Relaxed structures: Fm-3m LiBr(100) on Pm-3m CsBr(100)

5 cells of LiBr(100) on 4 of CsBr(100), with [031] along [001]; the film is strained by −0.7% and −0.7% in the plane and +0.7% along its normal. The learned potential PET-MAD placed the film on the substrate, for up to three pairs of terminations. DFT then relaxed up to 6 Å on each side of the interface, with the rest of the substrate held and the rest of the film rigid, and the same atoms of each slab alone.

The interface (55 Br, 20 Cs and 35 Li atoms), relaxed in r2SCAN+rVV10:
110
Lattice="0 8.5418 0 -8.5418 0 0 0 0 53.76" pbc="T T F"
Cs -4.265 4.261 6.651
Cs -8.536 8.532 6.651
Br -6.405 2.132 8.418
Br -2.125 2.131 8.42
Br -6.396 6.402 8.42
Br -2.134 6.402 8.418
Cs -8.536 4.268 10.449
Cs -4.265 8.539 10.449
Cs -4.267 4.268 10.7
Cs -8.538 8.539 10.7
Br -6.406 2.135 12.717
Br -2.135 2.135 12.717
Br -6.406 6.406 12.717
Br -2.135 6.406 12.717
Cs -4.271 0 14.852
Cs 0 0 14.852
Cs -4.271 4.271 14.852
Cs 0 4.271 14.852
Br -6.406 2.135 16.988
Br -2.135 2.135 16.988
Br -6.406 6.406 16.988
Br -2.135 6.406 16.988
Cs -4.271 0 19.123
Cs 0 0 19.123
Cs -4.271 4.271 19.123
Cs 0 4.271 19.123
Br -6.406 2.135 21.259
Br -2.135 2.135 21.259
Br -6.406 6.406 21.259
Br -2.135 6.406 21.259
Cs -4.265 0 23.264
Cs -8.54 4.272 23.268
Cs -4.26 4.286 23.568
Cs -8.524 8.521 23.567
Br -6.389 2.129 25.518
Br -2.108 2.143 25.509
Br -6.385 6.405 25.601
Br -2.112 6.404 25.584
Cs -4.226 0.039 27.193
Cs -8.516 4.235 27.214
Br -1.955 0.835 30.59
Br -7.064 2.554 30.595
Br -3.628 4.254 30.625
Br -0.219 5.951 30.632
Br -5.349 7.675 30.653
Li -7.928 8.528 30.749
Li -6.17 5.112 30.81
Li -2.764 6.791 30.826
Li -4.501 1.737 30.877
Li -1.111 3.365 30.891
Li -1.93 0.827 33.349
Br -4.494 1.694 33.441
Li -7.059 2.544 33.352
Br -1.078 3.394 33.445
Li -3.641 4.263 33.356
Br -6.204 5.104 33.425
Li -0.215 5.969 33.356
Br -2.782 6.818 33.429
Li -5.354 7.669 33.364
Br -7.914 8.53 33.404
Br -1.931 0.838 36.154
Li -4.493 1.692 36.154
Br -7.056 2.546 36.154
Li -1.077 3.401 36.154
Br -3.639 4.255 36.154
Li -6.202 5.109 36.154
Br -0.223 5.963 36.154
Li -2.785 6.817 36.154
Br -5.348 7.671 36.154
Li -7.91 8.526 36.154
Li -1.931 0.838 38.894
Br -4.493 1.692 38.894
Li -7.056 2.546 38.894
Br -1.077 3.401 38.894
Li -3.639 4.255 38.894
Br -6.202 5.109 38.894
Li -0.223 5.963 38.894
Br -2.785 6.817 38.894
Li -5.348 7.671 38.894
Br -7.91 8.526 38.894
Br -1.931 0.838 41.634
Li -4.493 1.692 41.634
Br -7.056 2.546 41.634
Li -1.077 3.401 41.634
Br -3.639 4.255 41.634
Li -6.202 5.109 41.634
Br -0.223 5.963 41.634
Li -2.785 6.817 41.634
Br -5.348 7.671 41.634
Li -7.91 8.526 41.634
Br -4.49 1.689 44.329
Br -1.074 3.397 44.329
Br -6.199 5.106 44.329
Br -2.782 6.814 44.329
Br -7.907 8.523 44.329
Li -1.917 0.843 44.412
Li -7.042 2.552 44.412
Li -3.625 4.26 44.412
Li -0.208 5.968 44.412
Li -5.334 7.677 44.412
Li -4.492 1.693 46.897
Li -1.075 3.402 46.897
Li -6.2 5.11 46.897
Li -2.783 6.818 46.897
Li -7.908 8.527 46.897
Br -1.931 0.836 47.137
Br -7.056 2.544 47.137
Br -3.639 4.252 47.137
Br -0.222 5.961 47.137
Br -5.348 7.669 47.137

The strained slab of Fm-3m LiBr(100) alone (35 Br and 35 Li atoms), relaxed in r2SCAN+rVV10:
70
Lattice="0 8.5418 0 -8.5418 0 0 0 0 30.24" pbc="T T F"
Br -1.914 0.832 6.881
Br -7.047 2.547 6.878
Br -3.627 4.248 6.876
Br -0.213 5.958 6.872
Br -5.337 7.674 6.873
Li -4.493 1.692 7.126
Li -1.065 3.396 7.125
Li -6.193 5.113 7.123
Li -2.773 6.817 7.121
Li -7.921 8.537 7.118
Li -1.917 0.842 9.6
Li -7.043 2.555 9.589
Li -3.63 4.256 9.582
Li -0.212 5.975 9.585
Li -5.341 7.675 9.585
Br -4.482 1.691 9.688
Br -1.066 3.397 9.692
Br -6.191 5.108 9.688
Br -2.774 6.812 9.685
Br -7.898 8.525 9.69
Br -1.92 0.84 12.385
Li -4.482 1.694 12.385
Br -7.045 2.548 12.385
Li -1.065 3.402 12.385
Br -3.628 4.257 12.385
Li -6.191 5.111 12.385
Br -0.211 5.965 12.385
Li -2.774 6.819 12.385
Br -5.336 7.673 12.385
Li -7.899 8.528 12.385
Li -1.92 0.84 15.125
Br -4.482 1.694 15.125
Li -7.045 2.548 15.125
Br -1.065 3.402 15.125
Li -3.628 4.257 15.125
Br -6.191 5.111 15.125
Li -0.211 5.965 15.125
Br -2.774 6.819 15.125
Li -5.336 7.673 15.125
Br -7.899 8.528 15.125
Br -1.92 0.84 17.865
Li -4.482 1.694 17.865
Br -7.045 2.548 17.865
Li -1.065 3.402 17.865
Br -3.628 4.257 17.865
Li -6.191 5.111 17.865
Br -0.211 5.965 17.865
Li -2.774 6.819 17.865
Br -5.336 7.673 17.865
Li -7.899 8.528 17.865
Li -1.906 0.845 20.644
Br -4.479 1.691 20.56
Li -7.031 2.554 20.644
Br -1.063 3.4 20.56
Li -3.614 4.262 20.644
Br -6.188 5.108 20.56
Li -0.197 5.97 20.644
Br -2.771 6.816 20.56
Li -5.323 7.679 20.644
Br -7.896 8.525 20.56
Li -4.481 1.695 23.128
Li -1.064 3.404 23.128
Li -6.189 5.112 23.128
Li -2.772 6.82 23.128
Li -7.897 8.529 23.128
Br -1.92 0.838 23.368
Br -7.045 2.546 23.368
Br -3.628 4.254 23.368
Br -0.211 5.963 23.368
Br -5.336 7.671 23.368

The interface (55 Br, 20 Cs and 35 Li atoms), relaxed in r2SCAN+rVV10:
110
Lattice="0 8.5418 0 -8.5418 0 0 0 0 53.76" pbc="T T F"
Br -6.41 2.138 6.906
Br -2.139 6.409 6.906
Cs -4.266 0.006 8.71
Cs 0 0 8.714
Cs -8.537 4.277 8.71
Cs -4.271 4.271 8.714
Br -2.133 2.137 10.756
Br -6.404 6.408 10.756
Br -6.41 2.137 10.966
Br -2.139 6.408 10.966
Cs -4.271 0 12.987
Cs 0 0 12.987
Cs -4.271 4.271 12.987
Cs 0 4.271 12.987
Br -6.406 2.135 15.122
Br -2.135 2.135 15.122
Br -6.406 6.406 15.122
Br -2.135 6.406 15.122
Cs -4.271 0 17.258
Cs 0 0 17.258
Cs -4.271 4.271 17.258
Cs 0 4.271 17.258
Br -6.406 2.135 19.393
Br -2.135 2.135 19.393
Br -6.406 6.406 19.393
Br -2.135 6.406 19.393
Cs -4.271 0 21.529
Cs 0 0 21.529
Cs -4.271 4.271 21.529
Cs 0 4.271 21.529
Br -2.137 2.135 23.503
Br -6.415 6.407 23.575
Br -6.416 2.129 23.799
Br -2.131 6.408 23.796
Cs -8.512 4.264 25.798
Cs -4.282 4.31 25.768
Cs -4.307 8.539 25.782
Cs -0.015 8.512 25.811
Br -2.167 2.147 27.336
Br -6.402 6.405 27.561
Li -6.369 6.402 30.138
Br -5.461 0.481 30.293
Br -7.278 3.781 30.293
Br -3.749 5.495 30.289
Br -0.45 7.314 30.304
Li -4.601 2.977 30.634
Li -1.252 4.649 30.646
Li -2.945 8.161 30.646
Li -8.118 1.286 30.653
Br -2.09 2.131 30.753
Li -5.51 0.4 33.076
Li -7.226 3.873 33.076
Li -3.836 5.547 33.076
Br -6.368 6.405 33.075
Li -0.362 7.263 33.08
Br -8.033 1.262 33.231
Br -4.701 3.007 33.222
Br -1.227 4.738 33.227
Br -2.972 8.072 33.227
Li -2.097 2.134 33.267
Br -5.512 0.425 35.93
Li -8.075 1.279 35.93
Br -2.095 2.133 35.93
Li -4.658 2.987 35.93
Br -7.22 3.842 35.93
Li -1.241 4.696 35.93
Br -3.804 5.55 35.93
Li -6.366 6.404 35.93
Br -0.387 7.258 35.93
Li -2.95 8.113 35.93
Li -5.512 0.425 38.67
Br -8.075 1.279 38.67
Li -2.095 2.133 38.67
Br -4.658 2.987 38.67
Li -7.22 3.842 38.67
Br -1.241 4.696 38.67
Li -3.804 5.55 38.67
Br -6.366 6.404 38.67
Li -0.387 7.258 38.67
Br -2.95 8.113 38.67
Br -5.512 0.425 41.41
Li -8.075 1.279 41.41
Br -2.095 2.133 41.41
Li -4.658 2.987 41.41
Br -7.22 3.842 41.41
Li -1.241 4.696 41.41
Br -3.804 5.55 41.41
Li -6.366 6.404 41.41
Br -0.387 7.258 41.41
Li -2.95 8.113 41.41
Br -8.072 1.276 44.105
Br -4.655 2.984 44.105
Br -1.238 4.693 44.105
Br -6.363 6.401 44.105
Br -2.947 8.11 44.105
Li -5.498 0.43 44.189
Li -2.081 2.139 44.189
Li -7.207 3.847 44.189
Li -3.79 5.555 44.189
Li -0.373 7.264 44.189
Li -8.073 1.28 46.673
Li -4.656 2.989 46.673
Li -1.24 4.697 46.673
Li -6.364 6.405 46.673
Li -2.948 8.114 46.673
Br -5.512 0.422 46.913
Br -2.095 2.131 46.913
Br -7.22 3.839 46.913
Br -3.804 5.547 46.913
Br -0.387 7.256 46.913
